Relaxed structures from a DFT study of an ordered monolayer of the phosphonic acid C11H26NO3P (R-PO(OH)2 → RPO3H* + H*, R = 11-aminoundecyl, H* on a surface anion) on bare Cu2O(111)

They can include metastable forms, forms that only their symmetry keeps from distorting, and reference structures, such as a clean host or a free molecule. Many lattices were held, and may come from another functional. Learned potentials proposed many of the starting structures, and made any amorphous part.

A slab (33 C, 32 Cu, 78 H, 3 N, 25 O and 3 P atoms), relaxed in rev-vdW-DF2 with the first 24 atoms held:
174
Lattice="0 10.3618 0 -5.9824 0 0 0 0 48" pbc="T T F"
O -2.482 1.739 1
O -5.474 6.92 1
Cu -1.04 2.603 1.627
Cu -4.031 7.784 1.627
Cu -2.604 0.077 1.687
Cu -3.858 2.662 1.716
Cu -5.595 5.258 1.687
Cu -0.867 7.843 1.716
O -5.477 3.472 2.111
O -2.486 8.653 2.111
Cu -2.011 4.684 2.224
Cu -5.002 9.865 2.224
O -0.15 0.395 3.472
O -3.141 5.576 3.472
Cu -5.933 3.676 3.914
Cu -2.941 8.857 3.914
Cu -4.649 1.229 4.211
Cu -1.657 1.218 4.158
Cu -4.649 6.399 4.158
Cu -1.658 6.41 4.211
Cu -3.211 3.872 4.253
Cu -0.219 9.053 4.253
O -3.14 2.11 4.836
O -0.149 7.291 4.836
O -0.23 3.895 5.783
O -3.245 8.955 5.781
Cu -0.245 2.166 6.489
Cu -4.711 9.886 6.502
Cu -1.753 9.865 6.472
Cu -4.708 4.696 6.585
Cu -1.728 4.69 6.594
Cu -3.211 7.237 6.577
Cu -3.262 2.232 6.664
Cu -0.134 7.126 6.668
O -0.255 0.416 7.145
O -3.216 5.521 7.388
O -3.379 2.339 8.498
O -0.129 7.061 8.517
Cu -1.667 8.081 8.658
Cu -3.275 0.523 8.824
Cu -4.618 8.092 8.84
Cu -0.353 0.545 8.995
Cu -1.833 3.086 9.151
Cu -4.894 3.031 9.264
Cu -0.271 5.411 9.302
Cu -3.204 5.69 9.268
O -3.115 9.094 9.32
O -0.39 3.746 10.146
H -2.907 9.004 10.303
O -0.445 0.641 10.854
H -0.577 3.601 11.142
O -3.291 5.921 11.163
O -1.884 8.107 11.336
O -3.904 0.414 11.352
H -0.369 8.421 11.431
O -5.379 8.759 11.492
P -5.339 10.337 11.708
H -3.589 4.484 11.928
P -2.396 6.857 12.035
H -3.227 0.962 12.198
O -3.727 3.601 12.404
O -1.115 6.066 12.509
O -1.154 3.548 12.613
H -1.136 5.034 12.59
O -2.621 1.468 13.09
P -2.47 2.985 13.163
H -3.635 8.389 13.334
C -5.614 0.31 13.46
H -5.891 1.377 13.527
H -5.29 6.659 13.475
C -3.262 7.373 13.538
H -1.622 9.841 13.608
H -4.628 0.205 13.947
H -4.167 5.438 14.034
C -4.396 6.514 14.096
H -0.337 8.734 14.126
C -0.67 9.787 14.154
H -2.449 7.479 14.278
C -2.575 3.425 14.918
H -2.522 4.525 15.004
H -4.727 3.204 15.09
H -1.652 3.036 15.386
H -3.807 1.762 15.534
H -1.043 0.966 15.617
C -3.817 2.863 15.621
H -0.836 6.515 15.558
C -4.686 6.885 15.551
H -4.797 7.983 15.638
C -0.883 10.233 15.601
H -2.986 9.767 15.717
H -5.851 5.116 16.028
C -5.925 6.215 16.141
H -3.805 6.631 16.174
H -5.939 10.057 16.185
H -1.935 8.458 16.269
C -2.063 9.556 16.293
C -3.906 3.252 17.099
H -3.944 4.353 17.195
H -0.058 2.926 17.259
H -2.981 2.935 17.619
C -0.134 6.575 17.613
H -5.062 1.528 17.714
H -2.275 6.28 17.713
H -0.178 7.677 17.716
C -2.251 10.007 17.739
H -2.352 0.748 17.773
C -5.118 2.631 17.798
H -4.376 9.619 17.862
H -1.333 4.857 18.171
H -5.215 6.263 18.179
C -1.369 5.96 18.265
H -1.334 9.773 18.317
H -3.368 8.263 18.369
C -3.456 9.365 18.425
C -5.251 3.02 19.271
H -1.402 2.677 19.407
H -5.31 4.122 19.357
C -1.51 6.347 19.736
H -4.331 2.725 19.813
H -1.532 7.45 19.824
H -3.701 0.53 19.939
H -0.419 1.289 19.884
H -3.653 6.089 19.864
C -3.62 9.789 19.882
C -0.483 2.392 19.958
H -5.746 9.419 19.999
H -2.729 4.657 20.332
H -0.604 6.02 20.284
C -2.747 5.761 20.413
H -2.702 9.528 20.445
H -4.751 8.053 20.507
C -4.83 9.156 20.565
C -0.63 2.796 21.425
H -2.772 2.525 21.538
H -0.665 3.901 21.498
C -2.876 6.167 21.881
H -1.846 1.104 22.03
H -5.709 2.487 21.985
H -5.021 5.943 21.985
H -2.869 7.27 21.962
C -5 9.58 22.024
H -5.056 0.322 22.078
C -1.87 2.208 22.1
H -1.167 9.291 22.099
H -1.979 5.816 22.43
H -4.13 4.507 22.51
C -4.129 5.611 22.554
H -0.231 7.878 22.595
H -4.102 9.295 22.606
C -0.269 8.984 22.667
H -4.181 2.597 23.606
C -2.022 2.621 23.565
H -1.957 3.725 23.639
H -0.319 5.69 24.029
C -4.274 6.064 24.002
H -4.253 7.172 24.035
H -3.445 1.061 24.09
C -0.458 9.39 24.123
H -0.473 0.128 24.205
C -3.342 2.157 24.179
H -1.169 2.232 24.152
N -5.484 5.483 24.614
H -3.403 5.709 24.585
N -1.745 8.884 24.631
H -1.741 7.86 24.656
H -5.563 9.052 24.715
H -5.665 5.91 25.526
C -3.51 2.567 25.642
H -5.432 3.24 25.596
H -1.903 9.2 25.591
H -3.098 3.592 25.777
N -4.923 2.463 26.037
H -2.91 1.902 26.288
H -5.023 2.58 27.048

A slab (33 C, 32 Cu, 78 H, 3 N, 25 O and 3 P atoms), relaxed in rev-vdW-DF2 with the first 24 atoms held:
174
Lattice="0 10.3618 0 -5.9824 0 0 0 0 48" pbc="T T F"
O -2.482 1.739 1
O -5.474 6.92 1
Cu -1.04 2.603 1.627
Cu -4.031 7.784 1.627
Cu -2.604 0.077 1.687
Cu -3.858 2.662 1.716
Cu -5.595 5.258 1.687
Cu -0.867 7.843 1.716
O -5.477 3.472 2.111
O -2.486 8.653 2.111
Cu -2.011 4.684 2.224
Cu -5.002 9.865 2.224
O -0.15 0.395 3.472
O -3.141 5.576 3.472
Cu -5.933 3.676 3.914
Cu -2.941 8.857 3.914
Cu -4.649 1.229 4.211
Cu -1.657 1.218 4.158
Cu -4.649 6.399 4.158
Cu -1.658 6.41 4.211
Cu -3.211 3.872 4.253
Cu -0.219 9.053 4.253
O -3.14 2.11 4.836
O -0.149 7.291 4.836
O -0.226 3.896 5.785
O -3.24 8.954 5.784
Cu -0.245 2.166 6.497
Cu -4.701 9.883 6.52
Cu -1.752 9.866 6.48
Cu -4.703 4.694 6.596
Cu -1.724 4.689 6.601
Cu -3.205 7.237 6.583
Cu -3.258 2.196 6.667
Cu -0.119 7.147 6.663
O -0.25 0.413 7.152
O -3.211 5.523 7.399
O -3.369 2.281 8.502
O -0.107 7.101 8.506
Cu -1.654 8.089 8.674
Cu -3.278 0.477 8.9
Cu -4.58 8.088 8.863
Cu -0.414 0.592 8.995
Cu -1.815 3.076 9.083
Cu -4.883 3.022 9.219
Cu -0.254 5.431 9.233
Cu -3.16 5.67 9.287
O -3.082 9.052 9.405
O -0.376 3.775 10.064
H -2.904 8.919 10.397
O -0.561 0.713 10.857
H -0.585 3.656 11.073
O -3.208 5.802 11.195
O -4.035 0.416 11.309
H -0.561 8.464 11.442
O -5.571 8.787 11.385
O -2.102 8.12 11.564
P -5.46 10.356 11.677
H -3.553 4.436 11.964
H -3.195 0.984 12.122
P -2.586 6.827 12.199
O -3.684 3.592 12.519
O -1.109 3.609 12.479
H -1.193 5.15 12.741
O -2.497 1.427 12.877
O -1.348 6.147 12.925
H -4.755 7.391 12.921
P -2.35 2.939 13.076
C -5.685 0.217 13.467
C -3.818 7.213 13.471
H -5.896 1.289 13.624
H -1.724 9.839 13.664
H -4.684 0.027 13.898
H -3.505 8.187 13.89
H -0.48 8.626 13.988
C -0.748 9.684 14.145
H -4.27 5.208 14.168
C -4.032 6.197 14.595
C -2.25 3.158 14.864
H -0.119 6.68 14.97
H -2.188 4.236 15.086
H -1.278 2.72 15.161
H -3.094 6.087 15.172
H -3.431 1.417 15.325
H -4.361 2.916 15.273
C -5.164 6.597 15.547
C -3.399 2.483 15.61
C -0.874 9.947 15.65
H -1.02 0.667 15.834
H -2.981 9.499 15.83
H -4.958 7.598 15.973
H -1.926 8.094 16.027
H -5.507 4.582 16.246
H -5.906 9.683 16.157
C -2.027 9.166 16.287
C -5.352 5.589 16.68
C -3.295 2.589 17.129
H -1.478 5.924 17.05
H -4.417 5.527 17.272
H -5.41 2.309 17.441
H -3.27 3.651 17.436
H -4.471 0.817 17.485
H -2.335 2.149 17.465
C -0.529 5.907 17.623
C -4.459 1.875 17.809
C -2.127 9.302 17.808
H -0.4 6.926 18.034
H -4.248 8.891 17.96
H -2.214 0.008 18.084
H -3.222 7.459 18.097
H -1.183 8.951 18.27
H -0.78 3.89 18.361
C -3.301 8.521 18.403
C -0.644 4.909 18.774
H -2.743 5.219 19.223
C -4.442 1.931 19.333
H -5.666 4.887 19.327
H -5.645 0.155 19.577
H -0.588 1.656 19.561
H -3.5 1.484 19.709
H -4.436 2.985 19.67
C -1.773 5.205 19.76
C -5.635 1.2 19.941
C -3.399 8.594 19.928
H -5.522 8.183 20.07
H -1.638 6.221 20.176
H -4.498 6.744 20.154
H -3.481 9.65 20.246
H -2.456 8.22 20.373
H -2 3.183 20.484
C -4.574 7.795 20.495
C -1.838 4.194 20.903
H -0.853 4.16 21.41
H -3.903 4.559 21.448
C -5.662 1.198 21.467
H -1.812 0.899 21.65
H -0.872 9.768 21.602
H -4.726 0.742 21.848
H -5.674 2.239 21.844
C -2.915 4.489 21.945
C -0.878 0.432 22.019
C -4.656 7.821 22.022
H -5.794 5.981 22.214
H -0.804 7.444 22.217
H -2.715 5.475 22.404
H -3.712 7.424 22.441
H -4.72 8.87 22.367
H -3.17 2.443 22.599
C -5.831 7.021 22.585
C -2.965 3.434 23.048
C -0.925 0.348 23.544
H -1.977 3.369 23.537
H -4.987 3.955 23.624
H -2.009 8.843 23.559
H -3.037 10.274 23.686
H -5.952 10.281 23.91
H -1.004 1.362 23.978
C -2.079 9.839 24.032
C -4.016 3.721 24.114
C -5.847 6.985 24.114
H -4.917 6.504 24.461
H -5.81 8.03 24.493
H -4.514 1.788 24.606
N -1.017 6.24 24.644
H -3.714 4.623 24.675
H -1.794 6.872 24.88
N -4.106 2.604 25.071
H -0.769 5.765 25.513
H -3.986 8.754 25.509
C -2.126 9.661 25.544
H -4.745 2.842 25.834
N -3.052 8.564 25.888
H -1.125 9.371 25.913
H -2.382 0.268 26.018
H -3.159 8.481 26.902

A slab (33 C, 32 Cu, 78 H, 3 N, 25 O and 3 P atoms), relaxed in rev-vdW-DF2 with the first 24 atoms held:
174
Lattice="0 10.3618 0 -5.9824 0 0 0 0 48" pbc="T T F"
O -2.482 1.739 1
O -5.474 6.92 1
Cu -1.04 2.603 1.627
Cu -4.031 7.784 1.627
Cu -2.604 0.077 1.687
Cu -3.858 2.662 1.716
Cu -5.595 5.258 1.687
Cu -0.867 7.843 1.716
O -5.477 3.472 2.111
O -2.486 8.653 2.111
Cu -2.011 4.684 2.224
Cu -5.002 9.865 2.224
O -0.15 0.395 3.472
O -3.141 5.576 3.472
Cu -5.933 3.676 3.914
Cu -2.941 8.857 3.914
Cu -4.649 1.229 4.211
Cu -1.657 1.218 4.158
Cu -4.649 6.399 4.158
Cu -1.658 6.41 4.211
Cu -3.211 3.872 4.253
Cu -0.219 9.053 4.253
O -3.14 2.11 4.836
O -0.149 7.291 4.836
O -0.234 3.759 5.791
O -3.216 9.083 5.791
Cu -4.735 4.66 6.512
Cu -1.697 4.688 6.507
Cu -3.225 7.354 6.532
Cu -0.216 2.07 6.636
Cu -4.713 9.879 6.627
Cu -1.719 9.886 6.622
Cu -3.146 2.045 6.67
Cu -0.236 7.32 6.652
O -3.223 5.573 7.15
O -0.225 0.357 7.43
O -3.167 2.071 8.513
O -0.298 7.363 8.466
Cu -4.727 3.011 8.799
Cu -0.211 5.589 8.946
Cu -1.653 2.977 9.009
Cu -3.157 5.796 8.991
Cu -4.698 8.206 8.982
Cu -3.24 0.352 9.143
Cu -1.806 8.214 9.168
Cu -0.298 0.185 9.314
O -0.169 3.875 9.674
O -3.308 9.05 9.959
H -5.904 3.697 10.655
O -3.112 6.197 10.798
H -3.559 9.071 10.955
O -0.209 7.851 11.198
O -0.427 10.339 11.208
H -0.479 6.983 11.688
O -5.108 3.088 11.83
H -3.655 3.571 11.831
O -2.695 3.923 11.929
P -2.57 5.496 12.046
P -5.859 9.144 12.07
H -0.813 1.099 12.242
O -1.072 5.732 12.33
O -4.377 9.249 12.364
O -0.925 1.742 13.037
H -4.616 5.892 13.13
P -5.677 2.711 13.196
H -1.939 9.362 13.215
H -0.568 4.696 13.349
C -3.571 6.089 13.425
H -3.47 7.189 13.449
C -0.963 8.943 13.523
H -1.109 7.851 13.584
H -4.35 0.888 13.922
H -3.437 2.388 13.854
O -0.209 3.961 13.991
C -4.392 1.957 14.206
H -3.084 4.353 14.624
C -3.262 5.431 14.778
H -0.422 0.173 14.908
C -0.574 9.446 14.917
H -1.173 6.03 14.956
H -4.423 9.043 15.061
H -4.172 5.495 15.403
H -5.451 7.642 15.382
C -2.084 5.996 15.576
C -5.362 8.733 15.557
H -1.459 9.279 15.562
C -4.518 2.142 15.725
H -2.298 7.037 15.879
H -2.381 2.006 15.99
H -4.613 3.215 15.962
H -5.44 1.663 16.104
H -3.228 0.477 16.216
C -3.294 1.56 16.432
H -1.677 4.082 16.462
C -1.82 5.124 16.805
H -5.688 5.52 17.018
C -5.28 8.985 17.065
H -3.149 8.689 17.276
H -5.246 10.073 17.263
H -2.726 5.117 17.445
H -4.109 7.223 17.504
H -0.233 8.628 17.539
C -0.614 5.525 17.652
C -4.085 8.306 17.731
C -3.28 1.78 17.945
H -0.735 6.562 18.017
H -1.139 1.569 18.142
H -3.305 2.865 18.162
H -2.033 0.068 18.371
H -4.201 1.357 18.393
H -0.278 3.552 18.466
C -2.055 1.15 18.604
C -0.41 4.585 18.841
H -4.278 4.935 19.148
C -4.016 8.494 19.247
H -1.338 4.571 19.45
H -1.878 8.218 19.405
H -4.001 9.572 19.491
H -2.813 6.732 19.603
C -5.213 4.946 19.743
H -4.942 8.096 19.707
C -2.798 7.807 19.867
C -1.984 1.338 20.119
H -5.333 5.983 20.109
H -5.831 1.041 20.262
H -1.961 2.419 20.359
H -0.794 9.933 20.479
H -2.909 0.942 20.585
H -4.926 2.968 20.57
C -0.769 0.648 20.736
C -5.068 4.002 20.937
H -2.966 4.344 21.323
C -2.704 7.947 21.386
H -0.037 3.996 21.507
H -0.566 7.657 21.508
H -1.506 6.171 21.678
H -2.679 9.018 21.662
H -3.624 7.539 21.848
C -3.923 4.365 21.882
C -1.481 7.238 21.973
H -4.054 5.406 22.228
C -0.661 0.798 22.253
H -4.506 0.492 22.378
H -0.615 1.87 22.523
H -5.454 9.374 22.489
H -1.581 0.409 22.733
C -5.428 0.068 22.82
H -3.619 2.4 22.755
C -3.825 3.432 23.089
H -5.224 7.015 23.538
C -1.373 7.341 23.494
H -4.805 3.403 23.607
H -1.768 3.853 23.581
H -0.211 5.548 23.764
H -1.336 8.404 23.794
C -0.149 6.614 24.047
H -2.278 6.921 23.97
C -2.751 3.847 24.088
C -5.331 0.1 24.344
H -3.973 8.787 24.303
H -2.943 4.89 24.419
H -3.195 10.354 24.634
H -5.329 1.149 24.7
H -0.248 9.993 24.785
C -4.09 9.736 24.855
N -2.67 2.887 25.201
N -0.081 6.693 25.51
H -3.564 2.858 25.7
H -5.753 7.624 25.82
H -1.972 3.197 25.882
H -5.363 6.039 25.868
N -4.226 9.393 26.281
H -3.379 8.924 26.615
H -4.323 10.246 26.84

A slab (32 Cu and 16 O atoms), relaxed in rev-vdW-DF2 with the first 24 atoms held:
48
Lattice="0 10.3618 0 -5.9824 0 0 0 0 48" pbc="T T F"
O -2.482 1.739 1
O -5.474 6.92 1
Cu -1.04 2.603 1.627
Cu -4.031 7.784 1.627
Cu -2.604 0.077 1.687
Cu -3.858 2.662 1.716
Cu -5.595 5.258 1.687
Cu -0.867 7.843 1.716
O -5.477 3.472 2.111
O -2.486 8.653 2.111
Cu -2.011 4.684 2.224
Cu -5.002 9.865 2.224
O -0.15 0.395 3.472
O -3.141 5.576 3.472
Cu -5.933 3.676 3.914
Cu -2.941 8.857 3.914
Cu -4.649 1.229 4.211
Cu -1.657 1.218 4.158
Cu -4.649 6.399 4.158
Cu -1.658 6.41 4.211
Cu -3.211 3.872 4.253
Cu -0.219 9.053 4.253
O -3.14 2.11 4.836
O -0.149 7.291 4.836
O -0.34 3.855 5.748
O -3.136 9.031 5.775
Cu -0.207 2.099 6.381
Cu -3.24 7.269 6.396
Cu -4.856 4.732 6.497
Cu -1.837 4.713 6.459
Cu -4.594 9.922 6.511
Cu -1.622 9.882 6.462
Cu -3.343 2.233 6.692
Cu -0.087 7.419 6.697
O -0.13 0.388 7.174
O -3.34 5.556 7.176
O -3.606 2.419 8.547
O -5.95 7.599 8.562
Cu -0.844 1.258 8.713
Cu -2.753 6.434 8.767
Cu -3.237 0.662 9.044
Cu -5.215 3.237 9.025
Cu -4.346 8.415 9.049
Cu -2.069 3.33 9.091
Cu -0.338 5.84 9.051
Cu -1.509 8.513 9.095
O -0.612 4.187 9.758
O -2.965 9.375 9.761

A slab (11 C, 16 Cu, 26 H, 1 N, 11 O and 1 P atoms), relaxed in rev-vdW-DF2 with the first 12 atoms held:
66
Lattice="2.9912 -5.1809 0 2.9912 5.1809 0 0 0 48" pbc="T T F"
O 3.5 1.739 1
Cu 1.951 -2.578 1.627
Cu 3.378 0.077 1.687
Cu 2.124 2.662 1.716
O 3.496 -1.709 2.111
Cu 0.98 -0.497 2.224
O 2.842 -4.786 3.472
Cu 3.041 -1.505 3.914
Cu 1.334 1.229 4.211
Cu 4.325 1.218 4.158
Cu 2.772 3.872 4.253
O 2.842 2.11 4.836
O 2.759 -1.359 5.784
Cu 1.281 -0.491 6.546
Cu 4.249 -0.503 6.547
Cu 2.77 -3.066 6.56
Cu 2.807 2.088 6.671
O 5.755 0.374 7.255
O 2.76 2.064 8.51
Cu 2.742 0.264 8.917
Cu 4.197 -2.24 8.97
Cu 5.689 0.249 9.115
Cu 4.274 2.935 9.099
O 2.766 -1.384 9.805
H 3.028 -1.143 10.837
O 5.754 0.03 10.955
O 3.523 -0.779 12.064
P 4.77 0.094 12.13
H 1.961 -2.891 12.185
O 4.238 1.622 12.278
H 1.521 0.809 13.065
H 3.13 3.887 13.479
C 5.708 -0.279 13.623
C 0.84 0.731 13.93
H 3.39 -3.446 14.086
H 4.984 -0.34 14.456
H 3.348 1.586 14.709
H 2.152 -0.626 14.983
C 1.644 0.34 15.173
C 2.679 1.393 15.568
H 2.164 2.353 15.771
H 0.954 0.164 16.023
H 2.266 -3.001 16.282
H 3.999 0.022 16.608
C 3.513 1.003 16.789
C 4.581 2.037 17.148
H 4.098 3.02 17.316
H 2.844 0.846 17.659
H 4.142 -2.314 17.877
H 2.913 -4.494 18.203
C 2.417 -3.518 18.378
C 3.467 -2.47 18.742
H 2.966 -1.501 18.929
H 4.73 1.508 19.24
H 3.082 3.455 19.399
H 1.77 1.346 19.823
C 4.3 -2.838 19.97
C 2.403 3.369 20.267
H 4.929 -0.815 20.399
H 3.624 -2.921 20.843
H 3.664 2.025 21.395
C 3.231 3.038 21.503
N 1.353 -1.191 21.647
H 0.998 -0.23 21.664
H 2.558 3.003 22.388
H 1.853 -1.339 22.527

A slab (11 C, 16 Cu, 26 H, 1 N, 11 O and 1 P atoms), relaxed in rev-vdW-DF2 with the first 12 atoms held:
66
Lattice="2.9912 -5.1809 0 2.9912 5.1809 0 0 0 48" pbc="T T F"
O 3.5 1.739 1
Cu 1.951 -2.578 1.627
Cu 3.378 0.077 1.687
Cu 2.124 2.662 1.716
O 3.496 -1.709 2.111
Cu 0.98 -0.497 2.224
O 2.842 -4.786 3.472
Cu 3.041 -1.505 3.914
Cu 1.334 1.229 4.211
Cu 4.325 1.218 4.158
Cu 2.772 3.872 4.253
O 2.842 2.11 4.836
O 2.759 -1.357 5.784
Cu 1.28 -0.489 6.541
Cu 4.248 -0.502 6.547
Cu 2.771 -3.063 6.561
Cu 2.815 2.095 6.671
O 5.756 0.374 7.247
O 2.762 2.094 8.509
Cu 4.188 -2.2 8.932
Cu 2.754 0.306 8.958
Cu 5.733 0.309 9.108
Cu 4.269 2.958 9.133
O 2.771 -1.353 9.82
H 3.041 -1.183 10.833
O 5.805 0.306 10.959
O 2.917 3.1 11.777
P 5.21 -0.627 12.022
H 2.318 2.345 11.951
O 3.7 -0.796 12.075
H 2.679 -3.118 13.048
H 0.99 -0.124 13.505
C 5.873 -0.035 13.59
C 2.472 -3.772 13.914
H 4.369 1.456 14.075
H 5.551 -0.731 14.386
H 3.002 -1.145 14.62
H 1.305 1.901 14.966
C 3.202 -3.231 15.145
C 2.815 -1.794 15.497
H 1.724 -1.744 15.687
H 3.01 -3.891 16.014
H 3.42 0.846 16.193
H 4.656 -1.325 16.539
C 3.564 -1.251 16.715
C 3.207 0.194 17.064
H 2.115 0.271 17.235
H 3.36 -1.899 17.591
H 3.796 2.823 17.787
H 5.044 0.658 18.113
C 3.952 0.724 18.29
C 3.586 2.163 18.653
H 2.491 2.235 18.816
H 3.749 0.063 19.154
H 1.162 -0.401 19.314
H 2.424 -2.567 19.711
C 4.323 2.697 19.883
C 0.982 -1.031 20.208
H 2.891 4.234 20.431
H 1.63 1.523 20.829
H 4.098 2.058 20.758
H 2.863 -0.59 21.181
C 1.783 -0.456 21.382
N 1.55 0.961 21.682
H 3.592 -4.079 22.035
H 1.569 -1.035 22.298

A slab (11 C, 16 Cu, 26 H, 1 N, 11 O and 1 P atoms), relaxed in rev-vdW-DF2 with the first 12 atoms held:
66
Lattice="2.9912 -5.1809 0 2.9912 5.1809 0 0 0 48" pbc="T T F"
O 3.5 1.739 1
Cu 1.951 -2.578 1.627
Cu 3.378 0.077 1.687
Cu 2.124 2.662 1.716
O 3.496 -1.709 2.111
Cu 0.98 -0.497 2.224
O 2.842 -4.786 3.472
Cu 3.041 -1.505 3.914
Cu 1.334 1.229 4.211
Cu 4.325 1.218 4.158
Cu 2.772 3.872 4.253
O 2.842 2.11 4.836
O 2.747 -1.348 5.768
Cu 2.76 -3.051 6.529
Cu 1.276 -0.484 6.524
Cu 4.228 -0.496 6.532
Cu 2.776 2.096 6.684
O 5.745 0.384 7.187
O 2.705 2.088 8.529
Cu 4.129 -2.145 8.946
Cu 2.762 0.245 8.915
Cu 5.651 0.335 9.03
Cu 4.252 2.992 9.049
O 2.698 -1.368 9.904
O 5.523 0.232 10.88
H 3.055 -2.197 11.202
H 2.17 -0.163 11.196
O 1.914 0.554 11.854
P 3.353 -4.297 11.976
O 3.229 -2.736 12.073
H 2.796 3.375 12.85
C 5.775 0.253 13.551
H 4.683 0.421 13.554
C 3.105 3.945 13.745
H 1.207 -1.369 13.843
H 3.215 -4.312 14.359
H 2.583 1.297 14.421
H 4.287 -1.738 14.809
C 2.389 3.383 14.974
C 2.777 1.941 15.301
H 3.869 1.887 15.479
H 2.603 4.024 15.852
H 2.167 -0.703 15.978
H 0.946 1.476 16.365
C 2.04 1.391 16.522
C 2.391 -0.06 16.853
H 3.484 -0.146 17.015
H 2.26 2.03 17.399
H 1.811 -2.688 17.559
H 0.559 -0.521 17.91
C 1.651 -0.595 18.079
C 2.018 -2.036 18.43
H 3.106 -2.099 18.619
H 1.867 0.058 18.947
H 4.337 0.516 19.074
H 3.173 2.712 19.502
C 4.266 2.606 19.652
C 4.601 1.144 19.945
H 2.705 -4.137 20.078
H 1.541 -1.952 20.529
H 2.804 0.719 21.066
C 3.897 0.589 21.177
H 5.176 -1.021 21.338
N 4.167 -0.851 21.318
H 4.2 1.188 22.064
H 3.788 -1.21 22.198

A slab (16 Cu and 8 O atoms), relaxed in rev-vdW-DF2 with the first 12 atoms held:
24
Lattice="2.9912 -5.1809 0 2.9912 5.1809 0 0 0 48" pbc="T T F"
O 3.5 1.739 1
Cu 1.951 -2.578 1.627
Cu 3.378 0.077 1.687
Cu 2.124 2.662 1.716
O 3.496 -1.709 2.111
Cu 0.98 -0.497 2.224
O 2.842 -4.786 3.472
Cu 3.041 -1.505 3.914
Cu 1.334 1.229 4.211
Cu 4.325 1.218 4.158
Cu 2.772 3.872 4.253
O 2.842 2.11 4.836
O 2.757 -1.403 5.764
Cu 1.258 -0.524 6.435
Cu 4.274 -0.502 6.396
Cu 2.77 -3.118 6.503
Cu 2.792 1.843 6.693
O 5.766 0.335 7.19
O 2.76 1.388 8.527
Cu 2.589 4.219 8.576
Cu 2.845 -0.412 9.021
Cu 4.231 -2.89 9.098
Cu 4.252 2.366 9.054
O 2.759 -2.071 9.77
